Relaxed crystal structures

Nb5Mo3 (P4/mmm), relaxed in r2SCAN:
{"group": "P4/mmm", "cell": {"a": 3.232, "c": 13.035}, "sites": [["Nb", "1a", 0, 0, 0], ["Nb", "2g", 0, 0, 0.2437], ["Nb", "2h", 0.5, 0.5, 0.3789], ["Mo", "1b", 0, 0, 0.5], ["Mo", "2h", 0.5, 0.5, 0.1246]]}

VMo5 (Cmmm), relaxed in LDA:
{"group": "Cmmm", "cell": {"a": 4.36, "b": 9.25, "c": 4.356}, "sites": [["V", "2a", 0, 0, 0], ["Mo", "2c", 0.5, 0, 0.5], ["Mo", "4i", 0, 0.3336, 0], ["Mo", "4j", 0, 0.1651, 0.5]]}

Mo (Im-3m), relaxed in LDA:
{"group": "Im-3m", "cell": {"a": 3.111}, "sites": [["Mo", "2a", 0, 0, 0]]}

V4Pd5 (Immm), relaxed in r2SCAN:
{"group": "Immm", "cell": {"a": 2.737, "b": 24.921, "c": 3.839}, "sites": [["Pd", "2a", 0, 0, 0], ["Pd", "4g", 0, 0.1104, 0], ["Pd", "4g", 0, 0.2205, 0], ["V", "4g", 0, 0.3314, 0], ["V", "4g", 0, 0.4441, 0]]}
